Relaxed surfaces of CsGaBr4 (Pnma)

Miller indices refer to the conventional cell with roughly a = 12.2 Å, b = 7.5 Å, c = 9.9 Å. A slab's termination, or an adsorbate's site, needn't be the most stable one. Unless it was free, the lattice is the bulk crystal's, which may come from another functional.

A (001) slab (32 Br, 8 Cs and 8 Ga atoms), relaxed in r2SCAN with the first 24 atoms held:
48
Lattice="7.5313 0 0 0 12.3294 0 0 0 35.5842" pbc="T T F"
Br 5.648 8.824 13.229
Br 5.648 4.954 13.681
Br 0 1.061 14.432
Br 3.766 1.061 14.432
Cs 1.883 10.101 14.426
Ga 5.648 7.033 14.723
Ga 5.648 0.868 15.822
Cs 1.883 3.937 16.12
Br 0 7.226 16.113
Br 3.766 7.226 16.113
Br 5.648 11.119 16.864
Br 5.648 2.66 17.316
Br 1.883 9.67 18.268
Br 1.883 1.211 18.72
Br 0 5.103 19.471
Br 3.765 5.103 19.471
Cs 5.648 8.393 19.465
Ga 1.883 11.461 19.762
Ga 1.883 5.296 20.861
Cs 5.648 2.228 21.159
Br 0 11.268 21.152
Br 3.765 11.268 21.152
Br 1.883 7.375 21.903
Br 1.883 3.505 22.355
Br 1.883 9.607 8.16
Br 1.883 1.16 8.605
Br 3.789 5.057 9.289
Br 7.508 5.057 9.289
Cs 5.648 8.284 9.626
Ga 1.883 11.419 9.629
Ga 1.883 5.246 10.637
Br 0.003 11.234 11.048
Br 3.763 11.234 11.048
Cs 5.648 2.236 11.102
Br 1.883 7.329 11.705
Br 1.883 3.491 12.189
Br 5.648 8.838 23.396
Br 5.648 5 23.88
Br 3.769 1.095 24.536
Br 7.528 1.095 24.536
Cs 1.883 10.094 24.482
Ga 5.648 7.083 24.947
Ga 5.648 0.91 25.955
Cs 1.883 4.046 25.958
Br 0.023 7.273 26.295
Br 3.742 7.273 26.295
Br 5.648 11.169 26.979
Br 5.648 2.722 27.424

A (210) slab (48 Br, 12 Cs and 12 Ga atoms), relaxed in r2SCAN with the first 28 atoms held:
72
Lattice="10.0781 0 0 0 19.4652 0 0 0 30.1794" pbc="T T F"
Br 4.111 4.205 12.449
Br 0.928 13.938 12.449
Br 9.15 9.49 12.96
Br 5.967 19.223 12.96
Br 8.399 2.654 13.526
Br 6.718 12.386 13.526
Br 0.476 5.659 14.224
Br 4.563 15.391 14.224
Br 3.36 8.128 14.269
Br 1.679 17.861 14.269
Ga 7.009 1.075 14.569
Cs 6.712 5.932 14.558
Ga 8.108 10.807 14.569
Cs 8.406 15.665 14.558
Cs 1.673 1.936 15.621
Ga 1.97 6.793 15.61
Cs 3.366 11.668 15.621
Ga 3.069 16.526 15.61
Br 6.718 9.473 15.911
Br 8.399 19.205 15.911
Br 5.515 2.209 15.955
Br 9.602 11.942 15.955
Br 3.36 5.214 16.654
Br 1.679 14.947 16.654
Br 0.928 8.11 17.219
Br 4.111 17.843 17.219
Br 9.15 3.663 17.731
Br 5.967 13.395 17.731
Br 6.028 5.299 8.336
Br 9.089 15.031 8.336
Br 8.44 8.362 8.575
Br 6.677 18.094 8.575
Br 1.728 4.236 9.41
Br 3.312 13.968 9.41
Br 4.522 1.606 9.543
Br 0.517 11.339 9.543
Ga 7.068 6.836 9.709
Ga 8.049 16.569 9.709
Cs 8.2 1.962 9.976
Cs 6.917 11.694 9.976
Ga 3.054 2.911 10.808
Ga 1.986 12.644 10.808
Cs 1.644 7.673 10.941
Cs 3.395 17.406 10.941
Br 5.528 8.092 10.974
Br 9.589 17.825 10.974
Br 8.453 5.648 11.212
Br 6.664 15.381 11.212
Br 1.611 1.374 11.873
Br 3.428 11.107 11.873
Br 6.65 6.494 18.306
Br 8.468 16.227 18.306
Br 3.414 2.22 18.968
Br 1.625 11.952 18.968
Cs 6.683 0.195 19.239
Br 4.55 9.508 19.205
Cs 8.434 9.927 19.239
Br 0.489 19.241 19.205
Ga 8.093 4.957 19.372
Ga 7.025 14.689 19.372
Cs 3.161 5.906 20.204
Cs 1.878 15.639 20.204
Ga 2.029 1.032 20.47
Ga 3.01 10.765 20.47
Br 9.561 6.262 20.636
Br 5.556 15.994 20.636
Br 6.767 3.632 20.769
Br 8.351 13.365 20.769
Br 1.638 9.239 21.604
Br 3.401 18.972 21.604
Br 0.989 2.569 21.843
Br 4.05 12.302 21.843

A (211) slab (48 Br, 12 Cs and 12 Ga atoms), relaxed in r2SCAN with the first 28 atoms held:
72
Lattice="12.5812 0 0 -3.5647 17.2509 0 0 0 30.4726" pbc="T T F"
Br 1.508 12.172 12.502
Br -0.909 5.241 13.057
Br 8.982 8.164 13.104
Br 6.565 1.232 13.659
Br 3.653 4.394 13.709
Br 4.945 13.162 13.776
Br 0.274 1.836 14.25
Cs 0.213 8.649 14.276
Ga 2.705 12.827 14.394
Br -2.691 15.383 14.541
Ga 11.658 3.742 14.864
Cs 6.078 16.565 15.001
Br -1.87 11.686 15.071
Br 9.418 3.131 15.212
Br 6.728 6.054 15.26
Br 1.87 14.749 15.402
Cs 6.503 9.87 15.472
Ga 4.488 5.443 15.609
Br 2.691 11.053 15.931
Ga -2.705 13.609 16.079
Cs 3.352 0.536 16.196
Br 3.291 7.349 16.222
Br 7.636 13.273 16.697
Br -0.088 4.791 16.764
Br 9.581 7.953 16.813
Br 7.164 1.021 17.368
Br 4.474 3.944 17.416
Br -1.508 14.263 17.971
Br 6.005 16.569 8.152
Br 3.566 9.357 8.654
Br -2.914 17.172 9.253
Br 7.668 9.181 9.6
Ga 7.402 17.107 9.899
Br 4.844 5.986 10.013
Br 5.418 2.164 10.135
Cs 5.024 12.295 10.26
Ga 3.605 7.912 10.485
Br 10.473 1.937 10.889
Cs 1.608 3.308 10.858
Br -1.401 10.279 10.852
Br 1.419 7.204 10.969
Br 2.641 15.708 10.985
Ga 8.96 9.806 11.41
Cs -1.629 14.039 11.366
Br 7.241 15.413 11.547
Ga 5.397 0.485 11.76
Cs 7.681 4.535 12.022
Br 8.015 11.771 12.33
Br 3.147 0.206 12.425
Br 4.432 9.078 12.361
Br 0.418 8.979 18.048
Br 11.714 0.106 18.111
Br 4.566 14.664 18.143
Cs 8.465 4.649 18.45
Ga 10.749 8.699 18.713
Br 5.34 11.023 18.926
Cs 1.629 12.397 19.106
Ga 3.621 16.63 19.062
Br 2.145 1.981 19.504
Br 9.94 10.728 19.487
Cs 1.957 5.877 19.615
Br 5.673 7.247 19.584
Br 1.401 16.157 19.621
Ga -0.041 1.273 19.988
Cs 7.557 14.141 20.213
Br 10.728 7.02 20.338
Br 11.302 3.198 20.46
Ga 5.179 9.328 20.574
Br 8.478 0.004 20.872
Br 2.914 9.264 21.219
Br 9.016 17.078 21.819
Br 6.576 9.867 22.321

A (102) slab (48 Br, 12 Cs and 12 Ga atoms), relaxed in r2SCAN with the first 42 atoms held:
72
Lattice="7.5313 0 0 0 26.6387 0 0 0 32.7322" pbc="T T F"
Ga 1.883 23.196 12.538
Br 1.883 25.515 12.717
Br 0 5.43 12.855
Br 3.766 5.43 12.855
Br 1.883 14.85 13.148
Cs 1.883 8.731 13.328
Br 5.648 0.748 13.468
Ga 1.883 17.074 13.854
Cs 5.648 20.468 13.975
Cs 1.883 2.383 14.093
Ga 5.648 5.778 14.214
Br 1.883 22.103 14.6
Cs 5.648 14.121 14.739
Br 5.648 8.001 14.919
Br 0 17.421 15.213
Br 3.765 17.421 15.213
Br 5.648 23.975 15.351
Ga 5.648 26.294 15.529
Br 5.648 4.248 15.965
Br 0 11.079 15.99
Br 3.765 11.079 15.99
Br 0 0.36 16.742
Br 3.766 0.36 16.742
Br 1.883 7.191 16.767
Ga 1.883 11.783 17.203
Br 1.883 14.102 17.381
Br 0 20.656 17.519
Br 3.766 20.656 17.519
Br 1.883 3.437 17.813
Cs 1.883 23.956 17.993
Br 5.648 15.974 18.133
Ga 1.883 5.661 18.519
Cs 5.648 9.055 18.64
Cs 1.883 17.609 18.757
Ga 5.648 21.003 18.878
Br 1.883 10.69 19.264
Cs 5.648 2.708 19.404
Br 5.648 23.227 19.584
Br 0 6.008 19.878
Br 3.765 6.008 19.878
Br 5.648 12.563 20.015
Ga 5.648 14.881 20.194
Br 0.033 16.93 7.961
Br 3.732 16.93 7.961
Br 5.648 12.243 8.698
Cs 1.883 20.188 9.03
Ga 5.648 17.228 9.28
Cs 1.883 14.029 9.6
Br 5.648 19.455 10.021
Br 5.648 8.82 10.59
Ga 5.648 11.121 10.752
Br 5.648 15.716 11.052
Br 0.006 22.467 11.317
Br 3.76 22.467 11.317
Br 3.769 11.838 11.989
Br 7.528 11.838 11.989
Br 1.883 18.601 12.107
Br 5.648 19.476 20.625
Br 0.003 26.239 20.744
Br 3.762 26.239 20.744
Br 3.771 15.61 21.415
Br 7.525 15.61 21.415
Br 1.883 22.361 21.68
Ga 1.883 0.317 21.98
Br 1.883 2.618 22.142
Br 1.883 18.622 22.711
Cs 5.648 24.048 23.132
Ga 1.883 20.849 23.452
Cs 5.648 17.889 23.702
Br 1.883 25.834 24.034
Br 3.799 21.148 24.771
Br 7.498 21.148 24.771
